Relaxed crystal structures

LiCuPt6O8 (Pm-3), relaxed in r2SCAN:
{"group": "Pm-3", "cell": {"a": 5.679}, "sites": [["Cu", "1a", 0, 0, 0], ["Li", "1b", 0.5, 0.5, 0.5], ["Pt", "6f", 0.2501, 0, 0.5], ["O", "8i", 0.2536, 0.2536, 0.2536]]}

Li3CuMo2O8 (R-3m), relaxed in r2SCAN:
{"group": "R-3m", "cell": {"a": 5.998, "c": 14.517}, "sites": [["Cu", "3a", 0, 0, 0], ["Li", "9d", 0.5, 0, 0.5], ["Mo", "6c", 0, 0, 0.3756], ["O", "6c", 0, 0, 0.2528], ["O", "18h", 0.1708, 0.8292, 0.0821]]}

LiCuRe2O8 (F-43m), relaxed in r2SCAN:
{"group": "F-43m", "cell": {"a": 8.626}, "sites": [["Li", "4a", 0, 0, 0], ["Cu", "4c", 0.25, 0.25, 0.25], ["Re", "4b", 0.5, 0.5, 0.5], ["Re", "4d", 0.75, 0.75, 0.75], ["O", "16e", 0.3833, 0.3833, 0.3833], ["O", "16e", 0.8656, 0.8656, 0.8656]]}

Li3CuW2O8 (R-3m), relaxed in r2SCAN:
{"group": "R-3m", "cell": {"a": 6.039, "c": 14.573}, "sites": [["Cu", "3a", 0, 0, 0], ["Li", "9d", 0.5, 0, 0.5], ["W", "6c", 0, 0, 0.3756], ["O", "6c", 0, 0, 0.2526], ["O", "18h", 0.1715, 0.8285, 0.0825]]}

LiCuPt6O8 (Pmm2), no spin, relaxed in r2SCAN:
{"group": "Pmm2", "cell": {"a": 5.695, "b": 5.689, "c": 5.668}, "sites": [["Cu", "1a", 0, 0, 0.106], ["Li", "1d", 0.5, 0.5, 0.6351], ["Pt", "2e", 0.2502, 0, 0.5802], ["Pt", "2h", 0.5, 0.2507, 0.08], ["Pt", "1b", 0, 0.5, 0.3285], ["Pt", "1b", 0, 0.5, 0.8279], ["O", "4i", 0.2439, 0.2445, 0.324], ["O", "4i", 0.2608, 0.2611, 0.8194]]}

LiCuW4O12 (Immm), relaxed in r2SCAN:
{"group": "Immm", "cell": {"a": 7.414, "b": 7.474, "c": 7.457}, "sites": [["Cu", "2b", 0, 0.5, 0.5], ["Li", "2d", 0.5, 0, 0.5], ["W", "8k", 0.25, 0.25, 0.25], ["O", "8l", 0, 0.2008, 0.2803], ["O", "8m", 0.3041, 0, 0.195], ["O", "8n", 0.2058, 0.2983, 0]]}

Na2LiCuMo2O8 (C2/m), relaxed in r2SCAN:
{"group": "I2/m", "cell": {"a": 6.352, "b": 6.773, "c": 8.303, "beta": 88.85}, "sites": [["Cu", "2a", 0, 0, 0], ["Li", "2d", 0.5, 0, 0], ["Na", "4f", 0.25, 0.25, 0.75], ["Mo", "4i", 0.2449, 0, 0.3478], ["O", "4i", 0.0125, 0, 0.224], ["O", "4i", 0.4875, 0, 0.2354], ["O", "8j", 0.2628, 0.2886, 0.0295]]}

Li3CuRh4O8 (R-3m), relaxed in r2SCAN:
{"group": "R-3m", "cell": {"a": 6.112, "c": 14.309}, "sites": [["Cu", "3a", 0, 0, 0], ["Li", "9e", 0.5, 0, 0], ["Rh", "3b", 0, 0, 0.5], ["Rh", "9d", 0.5, 0, 0.5], ["O", "6c", 0, 0, 0.2425], ["O", "18h", 0.5014, 0.4986, 0.2427]]}

KLi2CuMo2O8 (P-3), relaxed in r2SCAN:
{"group": "P-3", "cell": {"a": 5.367, "c": 7.233}, "sites": [["Cu", "1a", 0, 0, 0], ["K", "1b", 0, 0, 0.5], ["Mo", "2d", "1/3", "2/3", 0.2523], ["O", "2d", "1/3", "2/3", 0.4958], ["Li", "2d", "1/3", "2/3", 0.7649], ["O", "6g", 0.3138, 0.3404, 0.1768]]}

Li3CuMo2O8 (R-3m), relaxed in PBEsol:
{"group": "R-3m", "cell": {"a": 5.98, "c": 14.459}, "sites": [["Cu", "3a", 0, 0, 0], ["Li", "9d", 0.5, 0, 0.5], ["Mo", "6c", 0, 0, 0.3753], ["O", "6c", 0, 0, 0.2521], ["O", "18h", 0.17, 0.83, 0.0817]]}
